Relaxed structures from a DFT study of interstitial Ni at the threading mixed (a+c) dislocation in GaN (P63mc)

They can include metastable forms and reference structures, such as a clean host or a free molecule. Learned potentials proposed many of the starting structures, and made any amorphous part.

The defect in the dipole's cell (Ga336N336Ni), relaxed in r2SCAN:
673
Lattice="19.2073 -19.3712 2.4399 18.9034 19.3712 -3.2153 0 0 10.3674" pbc="T T T"
N 21.73 9.214 -1.769
N 17.014 11.968 -1.815
N 23.362 11.995 -1.784
N 20.209 11.976 -1.731
N 15.637 14.819 -1.718
N 18.809 14.758 -1.616
N 21.966 14.761 -1.615
Ga 28.049 7.454 -1.523
Ga 13.734 10.082 -1.496
Ga 15.32 7.257 -1.356
Ga 26.463 10.166 -1.376
N 20.66 17.538 -1.405
N 17.49 17.569 -1.399
Ga 26.617 4.73 -1.152
Ga 24.919 7.431 -1.211
Ga 16.93 10.095 -1.237
Ga 23.317 10.16 -1.174
Ga 15.411 12.922 -1.245
Ga 24.959 12.918 -1.179
Ga 18.563 7.339 -1.128
Ga 21.765 7.39 -1.085
Ga 20.14 10.127 -1.129
Ga 18.623 12.891 -1.086
Ga 21.807 12.907 -1.069
Ga 23.499 4.662 -0.957
Ga 20.331 4.612 -0.921
Ga 17.253 15.69 -0.941
Ga 20.416 15.674 -0.906
Ga 28.583 2.111 -0.834
Ga 22.273 1.877 -0.66
Ga 25.414 1.957 -0.735
Ga 19.113 18.455 -0.684
Ga 35.349 0.971 -0.615
Ga 32.207 1.251 -0.622
Ga 19.123 1.825 -0.64
Ga 30.287 -0.482 -0.537
Ga 27.224 -0.692 -0.417
N 32.574 4.78 -0.391
N 7.089 4.648 -0.273
Ga 12.847 0.539 -0.129
Ga 34.171 3.775 -0.123
N 10.363 4.578 -0.1
N 8.87 7.403 -0.053
Ga 9.886 0.844 0.036
Ga 6.742 0.917 0.049
Ga 3.582 0.924 0.065
N 10.539 10.211 0.123
N 29.554 4.81 0.241
N 12.13 7.315 0.245
N 31.94 -4.69 0.341
Ga 16.775 -3.8 0.301
Ga 5.453 3.702 0.27
Ga 8.661 3.669 0.34
N 13.735 4.396 0.424
N 27.986 7.477 0.417
Ga 7.217 6.477 0.459
N 13.767 10.118 0.477
Ga 11.933 3.573 0.569
N 15.348 7.254 0.616
N 26.416 10.188 0.568
N 12.204 -4.772 0.719
Ga 31.188 4.088 0.689
Ga 10.433 6.414 0.656
N 24.895 7.425 0.734
N 16.945 10.101 0.728
N 15.431 12.94 0.728
Ga 15.397 -6.59 0.82
N 26.588 4.704 0.79
N 18.577 7.321 0.834
N 20.135 10.131 0.828
N 23.292 10.17 0.775
N 24.913 12.951 0.77
N 10.651 -7.437 0.876
Ga 31.398 -6.48 0.865
N 17.127 4.494 0.927
Ga 29.612 6.612 0.866
N 21.764 7.378 0.868
Ga 12.096 9.194 0.902
N 18.614 12.91 0.874
N 21.777 12.93 0.884
N 33.519 -1.668 1.046
N 20.355 4.581 1.038
N 23.509 4.636 0.994
Ga 13.683 6.279 1.041
N 17.239 15.725 1.02
N 20.38 15.709 1.049
N 28.634 2.029 1.116
Ga 28.028 9.278 1.051
N 7.565 -7.385 1.234
Ga 13.844 -4.061 1.178
N 25.451 1.91 1.222
Ga 15.315 9.135 1.231
Ga 13.781 11.97 1.171
Ga 12.282 -6.584 1.326
N 9.236 -4.665 1.266
N 35.376 1.027 1.342
N 32.249 1.318 1.316
N 15.997 1.64 1.343
N 19.149 1.781 1.318
N 22.304 1.843 1.296
Ga 26.507 6.543 1.297
Ga 24.892 9.253 1.338
N 19.076 18.497 1.27
Ni 30.722 -3.968 1.404
Ga 33.301 -3.557 1.389
N 30.273 -0.488 1.383
Ga 28.192 3.855 1.376
Ga 16.968 6.383 1.417
Ga 18.538 9.185 1.428
Ga 16.988 11.956 1.402
Ga 10.702 -9.239 1.49
N 6.183 -4.605 1.503
N 27.268 -0.763 1.525
Ga 20.199 6.447 1.55
Ga 23.375 6.488 1.51
Ga 21.735 9.224 1.463
Ga 20.194 11.969 1.497
Ga 23.364 11.992 1.451
Ga 15.613 14.767 1.513
N 11.203 -1.984 1.56
N 21.042 -0.959 1.629
N 24.181 -0.905 1.574
Ga 15.585 3.513 1.576
Ga 18.784 14.738 1.614
Ga 21.947 14.746 1.618
N 8.069 -1.846 1.688
N 14.752 -1.365 1.693
N 17.879 -1.055 1.704
Ga 18.802 3.65 1.735
Ga 25.122 3.76 1.656
Ga 9.177 -6.503 1.777
Ga 10.838 -3.822 1.847
N 29.049 -3.349 1.805
N 4.916 -1.827 1.773
Ga 35.17 -0.853 1.777
N 12.827 0.572 1.8
Ga 21.987 3.705 1.751
N 34.146 3.856 1.811
Ga 17.471 17.537 1.825
Ga 20.634 17.517 1.824
N 22.967 -3.703 1.896
N 26.11 -3.652 1.893
Ga 32.091 -0.617 1.874
Ga 27.11 1.103 1.942
N 19.839 -3.748 1.992
N 3.61 0.948 2.019
N 6.768 0.945 2.003
N 9.901 0.887 1.987
Ga 23.938 0.968 2.004
Ga 30.365 1.496 1.992
N 23.078 -14.721 2.128
N 24.804 -6.458 2.131
Ga 7.784 -3.705 2.139
Ga 17.652 0.832 2.089
Ga 20.783 0.915 2.052
Ga 33.857 2 2.125
N 19.907 -14.722 2.194
N 23.27 -9.227 2.245
N 21.612 -6.49 2.161
N 16.754 -3.883 2.236
Ga 14.648 0.578 2.242
N 5.479 3.726 2.228
N 21.634 -11.981 2.265
N 24.835 -11.963 2.251
N 20.093 -9.252 2.345
N 26.494 -9.191 2.311
N 28.065 -6.383 2.285
Ga 4.662 -3.687 2.269
Ga 22.671 -1.832 2.339
Ga 25.816 -1.764 2.298
Ga 28.936 -1.526 2.257
N 8.692 3.705 2.303
N 16.787 -14.663 2.382
N 18.478 -11.974 2.425
N 18.467 -6.542 2.353
Ga 19.525 -1.883 2.414
Ga 12.875 -1.398 2.401
Ga 9.713 -0.999 2.388
N 7.241 6.497 2.419
Ga 19.623 -18.449 2.542
Ga 16.375 -2.037 2.519
Ga 3.37 -0.918 2.507
Ga 6.536 -0.925 2.461
N 11.964 3.602 2.527
N 31.064 3.757 2.502
N 16.939 -9.261 2.607
Ga 24.589 -4.58 2.61
N 10.469 6.436 2.623
Ga 21.485 -15.681 2.731
N 15.34 -11.94 2.742
Ga 21.449 -4.625 2.656
Ga 27.796 -4.474 2.681
Ga 11.565 1.704 2.718
Ga 8.392 1.824 2.733
Ga 2.06 1.851 2.746
Ga 5.224 1.857 2.721
Ga 18.344 -15.679 2.841
Ga 23.229 -7.372 2.816
N 15.339 -6.563 2.759
N 31.444 -6.417 2.841
Ga 18.367 -4.688 2.837
N 29.55 6.543 2.803
Ga 20.067 -12.921 2.938
Ga 23.23 -12.903 2.852
Ga 21.698 -10.154 2.927
Ga 24.879 -10.118 2.902
Ga 20.081 -7.415 2.93
Ga 26.443 -7.314 2.866
Ga 7.107 4.622 2.949
Ga 32.675 4.674 2.855
N 12.126 9.199 2.875
Ga 28.092 -10.104 3.044
N 13.792 -9.242 3
N 13.725 -3.777 2.995
N 13.74 6.295 3.019
N 27.978 9.246 2.991
Ga 18.553 -10.168 3.107
Ga 10.364 4.536 3.112
N 13.757 12.047 3.137
Ga 16.942 -12.892 3.171
N 12.211 -11.894 3.186
Ga 16.965 -7.446 3.221
Ga 29.704 -7.27 3.181
N 26.452 6.496 3.24
Ga 8.857 7.39 3.163
N 15.332 9.156 3.2
N 12.22 -6.526 3.266
Ga 15.31 -4.726 3.317
N 28.096 3.752 3.316
N 24.863 9.236 3.284
Ga 10.498 10.205 3.337
Ga 15.417 -10.148 3.437
N 10.645 -9.205 3.431
N 33.342 -3.534 3.351
N 16.99 6.372 3.381
N 18.547 9.187 3.388
N 21.727 9.215 3.415
N 16.993 11.982 3.37
N 23.359 11.995 3.401
Ga 31.695 -4.549 3.544
N 15.536 3.52 3.519
Ga 29.7 4.748 3.487
N 20.189 6.425 3.506
N 23.343 6.455 3.46
Ga 12.085 7.298 3.453
N 20.2 11.98 3.453
N 15.543 14.824 3.472
Ga 13.836 -12.806 3.583
N 25.063 3.698 3.601
N 18.776 14.762 3.574
N 21.955 14.762 3.571
Ga 13.842 -7.448 3.661
N 9.116 -6.46 3.72
N 35.148 -0.812 3.73
N 18.765 3.62 3.693
N 21.942 3.662 3.704
Ga 13.763 4.415 3.655
Ga 28.048 7.452 3.661
Ga 13.702 10.14 3.684
N 10.741 -3.736 3.781
N 32.098 -0.601 3.81
Ga 15.31 7.276 3.826
Ga 26.463 10.165 3.808
N 20.653 17.538 3.78
N 17.475 17.568 3.784
Ga 12.273 -10.108 3.858
N 27.069 1.008 3.899
N 30.297 1.354 3.93
Ga 16.921 10.105 3.947
Ga 12.354 -4.728 3.966
N 17.607 0.79 4.038
N 20.735 0.865 4.005
N 23.886 0.911 3.959
Ga 26.619 4.724 4.033
Ga 24.92 7.429 3.973
Ga 23.316 10.16 4.01
Ga 15.385 12.932 3.95
Ga 24.957 12.918 4.006
Ga 10.718 -7.416 4.122
N 7.717 -3.654 4.084
N 33.852 2.079 4.075
Ga 17.084 4.549 4.14
Ga 18.56 7.343 4.055
Ga 21.765 7.389 4.099
Ga 20.136 10.129 4.055
Ga 18.611 12.893 4.099
Ga 21.802 12.907 4.116
N 4.61 -3.646 4.22
N 28.948 -1.725 4.208
N 14.611 0.549 4.174
Ga 23.504 4.656 4.228
Ga 17.205 15.695 4.243
N 22.631 -1.885 4.292
N 25.793 -1.829 4.252
Ga 33.512 -1.726 4.266
N 12.821 -1.324 4.335
N 9.654 -0.946 4.347
Ga 20.332 4.613 4.263
Ga 20.399 15.674 4.279
N 19.479 -1.938 4.367
N 6.479 -0.877 4.416
Ga 28.593 2.094 4.355
N 19.649 -18.419 4.498
Ga 7.591 -7.385 4.476
Ga 9.267 -4.69 4.511
N 16.375 -2.117 4.468
N 3.322 -0.876 4.461
Ga 19.127 1.825 4.544
Ga 22.282 1.873 4.523
Ga 25.436 1.933 4.45
Ga 19.104 18.452 4.5
N 21.41 -4.667 4.606
N 24.593 -4.619 4.565
N 27.875 -4.54 4.646
Ga 30.311 -0.516 4.642
Ga 35.356 0.974 4.57
Ga 32.212 1.242 4.557
Ga 15.978 1.716 4.565
N 21.504 -15.657 4.684
Ga 6.177 -4.621 4.741
N 11.502 1.789 4.676
N 2.013 1.892 4.699
N 5.182 1.898 4.676
N 8.353 1.873 4.689
N 18.351 -15.644 4.79
N 23.24 -12.887 4.806
N 23.209 -7.387 4.771
N 26.445 -7.335 4.831
N 18.293 -4.747 4.78
Ga 11.151 -2.072 4.795
Ga 24.182 -0.875 4.806
Ga 27.316 -0.781 4.763
N 32.572 4.778 4.791
N 20.061 -12.903 4.888
N 21.684 -10.152 4.877
N 24.885 -10.116 4.861
N 20.036 -7.435 4.877
Ga 8.039 -1.88 4.916
Ga 14.726 -1.284 4.932
Ga 17.864 -0.993 4.927
Ga 21.029 -0.921 4.857
N 7.09 4.649 4.911
N 28.119 -10.101 5.011
Ga 4.889 -1.849 5.003
N 16.913 -12.868 5.113
N 18.518 -10.167 5.052
Ga 22.971 -3.671 5.124
Ga 26.161 -3.614 5.114
Ga 12.848 0.539 5.055
Ga 34.171 3.776 5.06
N 10.363 4.58 5.083
N 8.872 7.407 5.131
N 16.896 -7.477 5.163
N 29.732 -7.275 5.152
Ga 19.836 -3.709 5.225
Ga 9.887 0.845 5.22
Ga 3.584 0.924 5.249
Ga 6.743 0.917 5.232
Ga 18.109 -17.506 5.255
N 15.193 -4.818 5.253
Ga 29.427 -3.517 5.31
N 10.542 10.222 5.31
Ga 19.96 -14.756 5.428
Ga 23.114 -14.746 5.357
N 15.36 -10.167 5.378
Ga 21.613 -6.462 5.393
Ga 24.79 -6.426 5.357
N 31.375 -4.396 5.418
N 29.555 4.808 5.425
N 12.129 7.319 5.428
N 13.767 -12.851 5.522
Ga 21.664 -11.99 5.498
Ga 24.844 -11.97 5.477
Ga 23.275 -9.213 5.475
Ga 26.477 -9.181 5.533
Ga 28.022 -6.369 5.497
Ga 16.78 -3.8 5.484
Ga 5.454 3.702 5.454
Ga 8.661 3.669 5.524
Ga 16.861 -14.714 5.622
Ga 20.119 -9.242 5.582
N 13.767 -7.484 5.6
Ga 18.489 -6.513 5.594
N 13.733 4.399 5.606
Ga 7.218 6.478 5.642
N 27.986 7.477 5.6
Ga 18.529 -11.992 5.664
N 13.752 10.142 5.651
N 12.209 -10.139 5.797
Ga 16.986 -9.272 5.848
Ga 11.933 3.574 5.752
Ga 10.433 6.415 5.839
N 15.343 7.264 5.796
N 26.416 10.188 5.751
N 12.204 -4.773 5.903
Ga 31.188 4.086 5.876
N 24.895 7.426 5.918
N 16.939 10.11 5.911
N 15.417 12.955 5.918
Ga 15.404 -11.979 5.983
Ga 15.398 -6.59 6.004
Ga 31.31 -6.291 5.994
N 26.589 4.704 5.974
Ga 29.612 6.611 6.049
N 18.574 7.325 6.017
N 20.132 10.133 6.011
N 23.291 10.171 5.959
N 24.911 12.951 5.954
N 10.65 -7.437 6.06
N 17.125 4.497 6.11
N 21.763 7.379 6.051
Ga 12.094 9.197 6.086
N 18.606 12.914 6.057
N 21.774 12.931 6.068
Ga 13.849 -9.273 6.244
N 33.489 -1.664 6.224
N 20.354 4.582 6.222
N 23.509 4.636 6.177
Ga 13.682 6.281 6.224
Ga 28.028 9.278 6.234
N 17.201 15.729 6.198
N 20.366 15.709 6.232
N 28.636 2.028 6.304
Ga 13.766 11.99 6.335
Ga 12.279 -11.935 6.429
N 7.564 -7.386 6.418
N 9.235 -4.665 6.45
Ga 13.845 -4.061 6.36
N 25.455 1.906 6.404
Ga 15.309 9.144 6.409
Ga 12.282 -6.585 6.51
Ga 33.154 -3.55 6.487
N 35.369 1.02 6.529
N 32.244 1.328 6.499
N 15.997 1.641 6.526
N 19.149 1.782 6.501
N 22.305 1.843 6.479
Ga 26.507 6.543 6.481
Ga 24.891 9.254 6.521
N 19.066 18.495 6.453
N 30.279 -0.501 6.567
Ga 28.192 3.855 6.559
Ga 16.966 6.387 6.599
Ga 18.534 9.189 6.611
Ga 21.733 9.225 6.646
Ga 16.979 11.965 6.589
Ga 23.362 11.993 6.635
Ga 10.701 -9.24 6.673
N 6.179 -4.606 6.688
N 11.203 -1.984 6.744
N 27.28 -0.781 6.7
Ga 20.198 6.448 6.733
Ga 23.374 6.489 6.693
Ga 20.189 11.972 6.68
Ga 15.55 14.793 6.68
N 21.044 -0.958 6.812
N 24.187 -0.905 6.759
Ga 15.587 3.513 6.76
Ga 25.123 3.758 6.835
Ga 18.761 14.742 6.793
Ga 21.939 14.748 6.8
N 8.068 -1.846 6.872
N 14.753 -1.365 6.877
N 17.88 -1.054 6.887
Ga 18.802 3.651 6.918
Ga 21.987 3.705 6.933
Ga 9.176 -6.503 6.961
Ga 10.838 -3.822 7.03
N 4.913 -1.828 6.957
Ga 35.152 -0.862 6.962
N 12.827 0.571 6.984
N 34.146 3.859 6.994
Ga 17.457 17.538 7.009
Ga 20.627 17.517 7.006
N 22.973 -3.703 7.077
N 26.124 -3.651 7.063
Ga 32.091 -0.596 7.066
Ga 27.111 1.087 7.109
N 18.063 -17.457 7.209
N 19.842 -3.748 7.174
N 29.248 -3.434 7.186
N 3.608 0.947 7.203
N 6.766 0.944 7.186
N 9.9 0.886 7.171
Ga 20.783 0.916 7.235
Ga 23.938 0.967 7.185
Ga 30.355 1.485 7.172
N 23.079 -14.72 7.312
N 21.613 -6.49 7.345
N 24.807 -6.459 7.316
Ga 7.782 -3.705 7.323
Ga 17.653 0.832 7.272
Ga 33.854 2.004 7.308
N 19.909 -14.721 7.378
N 21.635 -11.981 7.449
N 24.835 -11.963 7.435
N 23.27 -9.227 7.429
N 16.756 -3.882 7.42
Ga 28.937 -1.582 7.385
Ga 14.648 0.578 7.426
N 5.479 3.725 7.412
N 20.093 -9.251 7.528
N 26.493 -9.191 7.496
N 18.468 -6.542 7.537
N 28.06 -6.399 7.463
Ga 4.656 -3.688 7.454
Ga 22.672 -1.832 7.518
Ga 25.819 -1.768 7.475
N 8.692 3.704 7.486
N 16.788 -14.663 7.566
N 18.478 -11.973 7.609
Ga 19.526 -1.882 7.596
Ga 12.876 -1.399 7.584
Ga 9.712 -1 7.571
Ga 6.534 -0.926 7.645
N 7.24 6.494 7.602
Ga 19.626 -18.449 7.727
Ga 16.376 -2.037 7.702
Ga 3.366 -0.919 7.691
N 11.964 3.599 7.71
N 31.066 3.766 7.689
N 16.938 -9.261 7.79
Ga 21.452 -4.624 7.837
Ga 24.595 -4.58 7.781
Ga 27.799 -4.481 7.806
N 10.468 6.431 7.805
Ga 21.486 -15.681 7.914
N 15.34 -11.941 7.925
N 15.339 -6.562 7.942
Ga 11.564 1.702 7.902
Ga 2.057 1.849 7.93
Ga 8.391 1.822 7.917
Ga 5.223 1.856 7.905
Ga 18.345 -15.677 8.025
Ga 23.23 -12.903 8.036
Ga 23.23 -7.371 8
N 31.408 -6.309 7.985
Ga 18.369 -4.688 8.02
Ga 32.676 4.679 8.04
N 29.55 6.548 7.986
Ga 20.068 -12.92 8.122
Ga 21.698 -10.154 8.11
Ga 24.879 -10.118 8.086
Ga 20.082 -7.414 8.114
Ga 26.444 -7.315 8.057
Ga 7.106 4.62 8.132
N 12.131 9.183 8.06
Ga 28.093 -10.1 8.226
N 13.792 -9.241 8.184
N 13.725 -3.776 8.178
N 13.742 6.287 8.203
N 27.979 9.248 8.174
Ga 18.553 -10.167 8.291
Ga 29.7 -7.252 8.35
Ga 10.363 4.532 8.295
Ga 8.855 7.385 8.347
N 13.826 11.939 8.302
Ga 16.942 -12.891 8.355
N 12.211 -11.894 8.37
Ga 16.966 -7.445 8.404
N 12.22 -6.526 8.449
N 33.222 -3.53 8.448
N 26.452 6.5 8.423
N 15.357 9.121 8.379
Ga 15.311 -4.725 8.5
N 28.095 3.763 8.497
N 24.865 9.237 8.467
Ga 10.496 10.188 8.516
Ga 15.416 -10.148 8.62
N 10.645 -9.205 8.614
N 16.998 6.361 8.563
N 23.342 6.458 8.642
Ga 12.085 7.286 8.637
N 18.555 9.181 8.571
N 15.537 3.517 8.704
Ga 29.701 4.754 8.67
N 20.191 6.424 8.689
Ga 13.836 -12.807 8.766
Ga 13.843 -7.448 8.844
Ga 31.658 -4.571 8.847
N 25.057 3.711 8.781
Ga 13.762 4.409 8.839
N 9.115 -6.461 8.904
N 35.123 -0.822 8.915
N 18.766 3.617 8.876
N 21.94 3.664 8.887
Ga 12.273 -10.108 9.042
N 10.741 -3.737 8.965
N 32.073 -0.594 9.007
Ga 12.354 -4.727 9.149
N 23.875 0.918 9.141
N 27.038 1.05 9.068
N 30.289 1.373 9.113
N 17.605 0.789 9.222
N 20.729 0.866 9.188
Ga 10.717 -7.416 9.305
N 7.715 -3.654 9.268
N 28.838 -1.567 9.334
N 33.848 2.08 9.257
Ga 17.087 4.543 9.325
N 4.605 -3.647 9.403
N 25.758 -1.817 9.436
N 14.609 0.549 9.358
N 22.612 -1.885 9.473
Ga 33.477 -1.731 9.452
N 12.82 -1.324 9.519
N 9.652 -0.946 9.53
N 19.471 -1.939 9.55
N 3.317 -0.877 9.644
N 6.477 -0.877 9.6
N 19.645 -18.421 9.682
Ga 7.591 -7.384 9.66
Ga 9.265 -4.69 9.694
N 24.537 -4.629 9.739
N 16.371 -2.117 9.651
Ga 15.976 1.715 9.749
N 21.389 -4.672 9.787
N 27.708 -4.557 9.761
N 21.503 -15.659 9.868
Ga 6.174 -4.62 9.924
N 11.501 1.789 9.859
N 2.011 1.891 9.883
N 5.18 1.897 9.86
N 8.352 1.872 9.873
N 18.35 -15.646 9.974
N 23.24 -12.887 9.99
N 24.886 -10.116 10.045
N 23.206 -7.392 9.955
N 26.452 -7.332 10.023
N 18.285 -4.749 9.963
Ga 11.15 -2.072 9.978
Ga 21.017 -0.919 10.041
Ga 24.151 -0.866 9.989
N 20.06 -12.904 10.071
N 21.683 -10.154 10.061
N 20.034 -7.437 10.061
Ga 8.037 -1.88 10.099
Ga 14.724 -1.285 10.115
Ga 17.859 -0.993 10.111
N 18.517 -10.168 10.235
N 28.117 -10.108 10.193
Ga 4.886 -1.849 10.186
N 16.914 -12.868 10.296
N 16.895 -7.478 10.347
N 29.749 -7.286 10.329
Ga 22.937 -3.67 10.31
Ga 26.056 -3.612 10.305
Ga 28.965 -3.241 10.251
Ga 18.104 -17.509 10.439
N 15.189 -4.818 10.436
Ga 19.824 -3.709 10.41
Ga 23.113 -14.747 10.541
Ga 24.786 -6.43 10.54
Ga 19.959 -14.757 10.612
N 15.36 -10.166 10.561
Ga 21.61 -6.464 10.576
N 13.768 -12.848 10.705
Ga 21.664 -11.991 10.682
Ga 24.844 -11.971 10.66
Ga 23.274 -9.216 10.659
Ga 26.479 -9.181 10.716
Ga 28.033 -6.35 10.688
Ga 16.861 -14.714 10.806
Ga 18.529 -11.992 10.848
Ga 20.118 -9.243 10.765
N 13.767 -7.483 10.784
Ga 18.487 -6.514 10.777
N 12.21 -10.137 10.981
Ga 16.986 -9.272 11.032
Ga 15.405 -11.978 11.167
Ga 13.849 -9.272 11.428
Ga 12.28 -11.933 11.613
N 18.058 -17.46 12.392
